Relaxed structures: AgIn3P2Te2

In AgIn3P2Te2, one In atom in 12 (next to 2 P and 2 Te) was replaced by Ge, Sb or Pb. All runs used one cell of 32 atoms, in which the atoms and the lattice relaxed.

AgIn3P2Te2 (P-4m2), relaxed in r2SCAN:
{"group": "P-4m2", "cell": {"a": 4.325, "c": 12.678}, "sites": [["Ag", "1a", 0, 0, 0], ["In", "1d", 0, 0, 0.5], ["In", "2f", 0.5, 0.5, 0.2759], ["P", "2g", 0, 0.5, 0.3879], ["Te", "2g", 0, 0.5, 0.8635]]}

AgIn3P2Te2 (P-4m2), relaxed in r2SCAN+rVV10:
{"group": "P-4m2", "cell": {"a": 4.304, "c": 12.612}, "sites": [["Ag", "1a", 0, 0, 0], ["In", "1d", 0, 0, 0.5], ["In", "2f", 0.5, 0.5, 0.2756], ["P", "2g", 0, 0.5, 0.3877], ["Te", "2g", 0, 0.5, 0.8642]]}

AgIn3P2Te2 (P-4m2), relaxed in PBE0:
{"group": "P-4m2", "cell": {"a": 4.313, "c": 12.708}, "sites": [["Ag", "1a", 0, 0, 0], ["In", "1d", 0, 0, 0.5], ["In", "2f", 0.5, 0.5, 0.2764], ["P", "2g", 0, 0.5, 0.3882], ["Te", "2g", 0, 0.5, 0.8618]]}

Ge substituting for In (next to 2 P and 2 Te) in AgIn3P2Te2 (P-4m2), 1 in 12, relaxed in r2SCAN:
32
Lattice="0 8.6329 0 -8.6664 0 0 4.3332 4.3165 12.6091" pbc="T T T"
Ag -8.627 0.023 0.023
Ag -4.372 0.023 0.023
Ag -8.627 4.293 0.023
Ag -4.372 4.293 0.023
Te -2.167 4.319 1.697
Te -2.167 8.63 1.697
Te -6.5 4.246 1.806
Te -6.5 8.703 1.806
Ge -6.5 2.158 3.515
In -2.167 2.158 3.469
In -6.5 6.475 3.513
In -2.167 6.475 3.468
P -4.381 2.158 4.813
P 0.048 2.158 4.813
P -4.326 6.475 4.893
P -0.007 6.475 4.893
In -4.346 4.295 6.285
In 0.013 4.295 6.285
In -4.346 8.655 6.285
In 0.013 8.655 6.285
P -2.167 4.3 7.687
P 2.167 4.305 7.72
P -2.167 8.649 7.687
P 2.167 8.645 7.72
In -2.167 6.475 9.09
In 2.167 6.475 9.124
In -2.167 10.791 9.129
In 2.167 10.791 9.168
Te -4.321 6.475 10.873
Te -0.012 6.475 10.873
Te -4.314 10.791 10.92
Te -0.02 10.791 10.92

Ge substituting for In (next to 2 P and 2 Te) in AgIn3P2Te2 (P-4m2), 1 in 12, relaxed in PBEsol:
32
Lattice="0 8.6009 0 -8.6248 0 0 4.3124 4.3005 12.4322" pbc="T T T"
Ag -8.588 0.025 0.024
Ag -4.349 0.025 0.024
Ag -8.588 4.275 0.024
Ag -4.349 4.275 0.024
Te -2.156 4.302 1.635
Te -2.156 8.599 1.635
Te -6.469 4.235 1.735
Te -6.469 8.667 1.735
Ge -6.469 2.15 3.434
In -2.156 2.15 3.404
In -6.469 6.451 3.445
In -2.156 6.451 3.402
P -4.368 2.15 4.729
P 0.055 2.15 4.729
P -4.306 6.451 4.816
P -0.006 6.451 4.816
In -4.329 4.277 6.196
In 0.016 4.277 6.196
In -4.329 8.624 6.196
In 0.016 8.624 6.196
P -2.156 4.281 7.585
P 2.156 4.287 7.628
P -2.156 8.621 7.585
P 2.156 8.614 7.628
In -2.156 6.451 8.972
In 2.156 6.451 9.016
In -2.156 10.751 9.02
In 2.156 10.751 9.069
Te -4.297 6.451 10.76
Te -0.015 6.451 10.76
Te -4.288 10.751 10.816
Te -0.024 10.751 10.816

Ge substituting for In (next to 2 P and 2 Te) in AgIn3P2Te2 (P-4m2), 1 in 12, relaxed in r2SCAN+rVV10:
32
Lattice="0 8.5928 0 -8.6283 0 0 4.3141 4.2964 12.5357" pbc="T T T"
Ag -8.584 0.026 0.026
Ag -4.358 0.026 0.026
Ag -8.584 4.27 0.026
Ag -4.358 4.27 0.026
Te -2.157 4.299 1.675
Te -2.157 8.59 1.675
Te -6.471 4.226 1.791
Te -6.471 8.664 1.791
In -2.157 2.148 3.442
In -2.157 6.445 3.442
Ge -6.471 2.148 3.493
In -6.471 6.445 3.491
P -4.363 2.148 4.777
P 0.049 2.148 4.777
P -4.306 6.445 4.864
P -0.008 6.445 4.864
In -4.327 4.272 6.247
In 0.013 4.272 6.247
In -4.327 8.617 6.247
In 0.013 8.617 6.247
P -2.157 4.277 7.642
P -2.157 8.612 7.642
P 2.157 4.283 7.679
P 2.157 8.607 7.679
In -2.157 6.445 9.035
In 2.157 6.445 9.073
In -2.157 10.741 9.083
In 2.157 10.741 9.125
Te -4.301 6.445 10.814
Te -0.013 6.445 10.814
Te -4.293 10.741 10.87
Te -0.021 10.741 10.87

Sb substituting for In (next to 2 P and 2 Te) in AgIn3P2Te2 (P-4m2), 1 in 12, relaxed in r2SCAN:
32
Lattice="0 8.663 0 -8.7139 0 0 4.357 4.3315 12.7321" pbc="T T T"
Te -6.535 4.459 1.594
Te -6.535 8.536 1.594
Te -2.178 4.318 1.777
Te -2.178 8.677 1.777
Sb -6.535 2.166 3.437
In -6.535 6.497 3.524
In -2.178 6.497 3.526
In -2.178 2.166 3.577
P -4.356 6.497 4.939
P -0.001 6.497 4.939
P -4.291 2.166 5.019
P -0.066 2.166 5.019
In -4.339 4.35 6.397
In -0.018 4.35 6.397
In -4.339 8.645 6.397
In -0.018 8.645 6.397
P 2.178 4.344 7.781
P -2.178 4.36 7.831
P -2.178 8.635 7.831
P 2.178 8.65 7.781
In 2.178 6.497 9.22
In -2.178 10.829 9.209
In 2.178 10.829 9.176
In -2.178 6.497 9.282
Te -4.374 10.829 10.949
Te 0.017 10.829 10.949
Te -4.381 6.497 11.012
Te 0.024 6.497 11.012
Ag 0.069 8.686 12.709
Ag 4.288 8.686 12.709
Ag 0.069 12.972 12.709
Ag 4.288 12.972 12.709

Sb substituting for In (next to 2 P and 2 Te) in AgIn3P2Te2 (P-4m2), 1 in 12, relaxed in PBEsol:
32
Lattice="0 8.6271 0 -8.669 0 0 4.3345 4.3135 12.5527" pbc="T T T"
Te -6.502 4.459 1.539
Te -6.502 8.481 1.539
Te -2.167 4.301 1.7
Te -2.167 8.64 1.7
Sb -6.502 2.157 3.354
In -2.167 2.157 3.494
In -6.502 6.47 3.483
In -2.167 6.47 3.451
P -4.281 2.157 4.923
P -0.053 2.157 4.923
P -4.326 6.47 4.865
P -0.009 6.47 4.865
In -4.318 4.328 6.305
In -0.016 4.328 6.305
In -4.318 8.612 6.305
In -0.016 8.612 6.305
P -2.167 4.333 7.73
P 2.167 4.323 7.683
P -2.167 8.608 7.73
P 2.167 8.617 7.683
In 2.167 6.47 9.108
In -2.167 10.784 9.11
In 2.167 10.784 9.072
In -2.167 6.47 9.16
Te -4.353 10.784 10.848
Te 0.019 10.784 10.848
Te -4.354 6.47 10.895
Te 0.02 6.47 10.895
Ag 0.058 8.642 12.532
Ag 4.277 8.642 12.532
Ag 0.058 12.926 12.532
Ag 4.277 12.926 12.532

Sb substituting for In (next to 2 P and 2 Te) in AgIn3P2Te2 (P-4m2), 1 in 12, relaxed in r2SCAN+rVV10:
32
Lattice="0 8.6202 0 -8.6681 0 0 4.3341 4.3101 12.6684" pbc="T T T"
Te -6.501 4.442 1.57
Te -6.501 8.488 1.57
Te -2.167 4.295 1.763
Te -2.167 8.635 1.763
Sb -6.501 2.155 3.408
In -6.501 6.465 3.501
In -2.167 6.465 3.506
In -2.167 2.155 3.559
P -4.334 6.465 4.911
P -0.001 6.465 4.911
P -4.273 2.155 4.993
P -0.061 2.155 4.993
In -4.317 4.33 6.365
In -0.017 4.33 6.365
In -4.317 8.6 6.365
In -0.017 8.6 6.365
P 2.167 4.325 7.744
P 2.167 8.606 7.744
P -2.167 4.339 7.796
P -2.167 8.591 7.796
In 2.167 10.775 9.131
In -2.167 6.465 9.244
In 2.167 6.465 9.181
In -2.167 10.775 9.167
Te -4.353 10.775 10.9
Te 0.019 10.775 10.9
Te -4.358 6.465 10.968
Te 0.024 6.465 10.968
Ag 0.075 8.645 12.646
Ag 4.259 8.645 12.646
Ag 0.075 12.906 12.646
Ag 4.259 12.906 12.646

Sb substituting for In (next to 2 P and 2 Te) in AgIn3P2Te2 (P-4m2), 1 in 12, relaxed in PBE0:
32
Lattice="0 8.6343 0 -8.6929 0 0 4.3464 4.3172 12.7603" pbc="T T T"
Te -6.52 4.44 1.623
Te -6.52 8.512 1.623
Te -2.173 4.304 1.801
Te -2.173 8.647 1.801
Sb -6.52 2.159 3.453
In -6.52 6.476 3.539
In -2.173 6.476 3.54
In -2.173 2.159 3.59
P -4.276 2.159 5.032
P -0.071 2.159 5.032
P -4.345 6.476 4.953
P -0.002 6.476 4.953
In -4.327 4.334 6.411
In -0.02 4.334 6.411
In -4.327 8.617 6.411
In -0.02 8.617 6.411
P -2.173 4.346 7.847
P 2.173 4.33 7.793
P -2.173 8.605 7.847
P 2.173 8.622 7.793
In 2.173 6.476 9.233
In -2.173 10.793 9.224
In 2.173 10.793 9.19
In -2.173 6.476 9.298
Te -4.371 6.476 11.014
Te 0.024 6.476 11.014
Te -4.364 10.793 10.95
Te 0.018 10.793 10.95
Ag 0.07 8.658 12.738
Ag 4.277 8.658 12.738
Ag 0.07 12.928 12.738
Ag 4.277 12.928 12.738

Pb substituting for In (next to 2 P and 2 Te) in AgIn3P2Te2 (P-4m2), 1 in 12, relaxed in r2SCAN:
32
Lattice="0 8.6809 0 -8.7074 0 0 4.3537 4.3405 12.7159" pbc="T T T"
Te -6.531 4.528 1.594
Te -6.531 8.493 1.594
Te -2.177 4.324 1.771
Te -2.177 8.698 1.771
Pb -6.531 2.17 3.375
In -2.177 6.511 3.512
In -2.177 2.17 3.568
In -6.531 6.511 3.559
P -4.342 6.511 4.944
P -0.011 6.511 4.944
P -4.291 2.17 5.004
P -0.062 2.17 5.004
In -4.336 4.353 6.387
In -0.017 4.353 6.387
In -4.336 8.668 6.387
In -0.017 8.668 6.387
P -2.177 4.363 7.823
P 2.177 4.355 7.772
P -2.177 8.658 7.823
P 2.177 8.666 7.772
In 2.177 6.511 9.214
In -2.177 10.851 9.206
In 2.177 10.851 9.159
In -2.177 6.511 9.265
Te -4.379 10.851 10.938
Te 0.025 10.851 10.938
Te -4.373 6.511 11.003
Te 0.019 6.511 11.003
Ag 0.058 8.703 12.695
Ag 4.296 8.703 12.695
Ag 0.058 12.999 12.695
Ag 4.296 12.999 12.695

Pb substituting for In (next to 2 P and 2 Te) in AgIn3P2Te2 (P-4m2), 1 in 12, relaxed in PBEsol:
32
Lattice="0 8.6388 0 -8.6657 0 0 4.3329 4.3194 12.5378" pbc="T T T"
Te -6.499 4.524 1.534
Te -6.499 8.434 1.534
Te -2.166 4.3 1.699
Te -2.166 8.658 1.699
Pb -6.499 2.16 3.284
In -2.166 6.479 3.437
In -2.166 2.16 3.499
In -6.499 6.479 3.516
P -4.287 2.16 4.91
P -0.046 2.16 4.91
P -4.314 6.479 4.87
P -0.019 6.479 4.87
In -4.317 4.327 6.298
In -0.016 4.327 6.298
In -4.317 8.631 6.298
In -0.016 8.631 6.298
P -2.166 4.336 7.723
P 2.166 4.334 7.675
P -2.166 8.623 7.723
P 2.166 8.624 7.675
In -2.166 6.479 9.147
In 2.166 6.479 9.106
In -2.166 10.799 9.105
In 2.166 10.799 9.051
Te -4.36 10.799 10.833
Te 0.027 10.799 10.833
Te -4.349 6.479 10.891
Te 0.016 6.479 10.891
Ag 0.051 8.656 12.519
Ag 4.282 8.656 12.519
Ag 0.051 12.941 12.519
Ag 4.282 12.941 12.519

Pb substituting for In (next to 2 P and 2 Te) in AgIn3P2Te2 (P-4m2), 1 in 12, relaxed in r2SCAN+rVV10:
32
Lattice="0 8.6396 0 -8.662 0 0 4.331 4.3198 12.6498" pbc="T T T"
Te -6.496 4.519 1.573
Te -6.496 8.44 1.573
Te -2.165 4.3 1.757
Te -2.165 8.659 1.757
Pb -6.496 2.16 3.334
In -6.496 6.48 3.547
In -2.165 6.48 3.488
In -2.165 2.16 3.552
P -4.317 6.48 4.919
P -0.014 6.48 4.919
P -4.28 2.16 4.971
P -0.051 2.16 4.971
In -4.315 4.331 6.354
In -0.016 4.331 6.354
In -4.315 8.628 6.354
In -0.016 8.628 6.354
P 2.165 4.337 7.735
P 2.165 8.623 7.735
P -2.165 4.341 7.785
P -2.165 8.618 7.785
In 2.165 10.799 9.112
In -2.165 6.48 9.22
In 2.165 6.48 9.173
In -2.165 10.799 9.164
Te -4.358 10.799 10.89
Te 0.027 10.799 10.89
Te -4.349 6.48 10.957
Te 0.018 6.48 10.957
Ag 0.062 8.662 12.629
Ag 4.269 8.662 12.629
Ag 0.062 12.937 12.629
Ag 4.269 12.937 12.629
